Relaxed structures from a DFT study of B on Si's site next to P on Si's site in Si3N4 (P63/m)

They can include metastable forms, forms that only their symmetry keeps from distorting, and reference structures, such as a clean host or a free molecule. Many lattices were held, and may come from another functional. Learned potentials proposed many of the starting structures, and made any amorphous part.

A supercell with the defect (1 B, 96 N, 1 P and 70 Si atoms, charge +1, net moment 1 μB), relaxed in HSE06:
168
Lattice="0 -13.173 0 11.4082 -6.5865 0 -3.8027 6.5865 11.6245" pbc="T T T"
N 8.63 -15.342 0.73
Si 5.402 -14.652 0.729
Si 10.035 -14.319 0.735
N 5.234 -12.948 0.729
N 1.397 -11.225 0.656
N 8.967 -11.207 0.73
Si -0.223 -10.495 0.712
Si 7.384 -10.495 0.73
N 0.006 -8.789 0.729
N 4.812 -8.795 0.717
N 7.596 -8.78 0.719
Si 1.593 -8.101 0.73
Si 9.192 -8.107 0.725
Si 6.21 -7.747 0.717
N 1.403 -6.38 0.725
N 8.997 -6.382 0.725
N 5.161 -4.577 0.721
Si 3.554 -3.921 0.722
N 1.084 -2.093 0.719
N 3.695 -2.106 0.707
B 2.3 -1.114 0.748
N 2.369 -13.444 2.057
Si 2.228 -11.727 2.144
Si 0.24 -2.638 2.145
N 10.407 -17.6 2.164
Si 7.818 -15.845 2.179
N 6.22 -15.142 2.167
N 10.014 -13.37 2.19
Si 5.192 -12.011 2.189
Si 9.819 -11.638 2.186
N 3.795 -10.996 2.161
N 6.587 -10.99 2.19
Si 4.006 -9.276 2.182
N 2.425 -8.562 2.178
N 10.039 -8.55 2.17
N 6.171 -6.791 2.166
Si 1.361 -5.427 2.177
Si 8.984 -5.435 2.175
Si 6.008 -5.06 2.173
N 0.002 -4.365 2.161
N 2.775 -4.41 2.174
N 7.604 -4.388 2.175
N 3.807 -2.201 3.529
N 8.619 -15.341 3.633
Si 5.4 -14.688 3.627
Si 10.032 -14.327 3.644
N 5.216 -12.966 3.634
N 1.383 -11.238 3.586
N 8.984 -11.204 3.648
Si -0.198 -10.51 3.621
Si 7.4 -10.493 3.643
N 0.003 -8.79 3.64
N 4.819 -8.771 3.629
N 7.606 -8.777 3.627
Si 1.592 -8.107 3.633
Si 9.202 -8.106 3.624
Si 6.22 -7.741 3.625
N 1.407 -6.379 3.628
N 9.015 -6.378 3.629
N 5.181 -4.617 3.631
Si 3.595 -3.923 3.622
N 1.019 -2.179 3.621
Si 2.408 -1.159 3.552
N 2.407 -0.221 5.033
Si 5.19 -12.018 5.091
Si 2.219 -11.668 5.055
N 3.806 -10.981 5.076
N 6.597 -11.001 5.099
Si 4.014 -9.264 5.087
N 2.426 -8.56 5.088
N -1.403 -6.798 5.108
N 6.194 -6.796 5.082
Si 1.383 -5.43 5.082
Si 8.991 -5.431 5.082
Si -1.587 -5.071 5.102
Si 6.018 -5.069 5.087
N 0.002 -4.392 5.09
N 2.788 -4.407 5.076
N 7.609 -4.39 5.088
Si 0.211 -2.674 5.071
Si 7.817 -2.673 5.089
N -1.376 -1.971 5.081
N 6.225 -1.973 5.08
N -1.009 2.174 5.077
N 8.619 -15.343 6.548
N 5.216 -12.968 6.542
N 1.382 -11.216 6.515
Si -0.203 -10.506 6.533
N 4.82 -8.764 6.544
N 7.608 -8.786 6.543
Si 1.595 -8.107 6.542
Si 9.199 -8.106 6.534
Si 6.225 -7.744 6.538
N 1.415 -6.381 6.537
N 9.021 -6.378 6.539
N 5.181 -4.621 6.54
Si 3.598 -3.914 6.531
N 1.017 -2.176 6.527
N 3.804 -2.197 6.506
Si 5.396 -1.521 6.538
Si 2.421 -1.157 6.505
N 8.991 -11.214 6.576
Si 7.404 -10.502 6.553
N 0.004 -8.786 6.577
Si -1.38 -7.748 6.563
Si 5.189 -12.026 7.998
N 3.809 -10.98 7.991
N 6.615 -11.022 8.014
Si 4.014 -9.264 7.997
N 2.421 -8.561 8.004
N -1.394 -6.806 8.037
N 6.203 -6.796 7.996
Si 1.392 -5.432 7.986
Si -1.564 -5.088 8.014
Si 6.012 -5.068 7.998
N 0.008 -4.393 8.009
N 2.788 -4.41 7.986
N 7.604 -4.387 8.003
Si 0.212 -2.673 7.981
Si 7.813 -2.67 8.003
N -1.377 -1.978 7.992
N 6.226 -1.97 7.994
N 2.384 -0.215 7.973
Si -2.424 1.16 7.99
Si 2.215 1.513 7.975
N -1.017 2.185 7.992
Si 6.231 -7.743 9.45
N 1.403 -6.381 9.445
Si 3.586 -3.908 9.443
N 1.012 -2.2 9.448
N 3.796 -2.194 9.441
Si -2.209 -1.513 9.441
Si 2.412 -1.158 9.435
N -2.397 0.209 9.445
N 5.202 0.201 9.449
N 1.374 1.975 9.43
Si -0.213 2.664 9.448
Si 7.391 -10.509 9.47
N 4.82 -8.76 9.453
N 7.616 -8.8 9.451
Si 1.599 -8.103 9.456
Si -1.396 -7.735 9.509
N -2.397 -4.679 9.538
N 5.169 -4.62 9.452
Si 5.393 -1.525 9.451
N -2.786 4.426 9.457
N -0.004 -8.777 9.566
Si 5.163 -12.027 10.9
N 3.791 -10.974 10.9
N 6.575 -11.008 10.902
Si 4.016 -9.26 10.907
N 2.419 -8.554 10.913
N 6.215 -6.787 10.901
Si 1.379 -5.445 10.897
P -1.595 -5.14 10.929
Si 6.016 -5.054 10.905
N -0.08 -4.445 10.9
N 2.748 -4.393 10.896
N 7.607 -4.366 10.914
Si 0.186 -2.68 10.894
N -1.382 -1.969 10.896
N 6.234 -1.967 10.903
N 2.365 -0.203 10.891
Si -2.443 1.158 10.899
Si 2.198 1.527 10.891
N -1.029 2.173 10.894
Si -3.566 3.946 10.929
N -1.44 -6.788 11
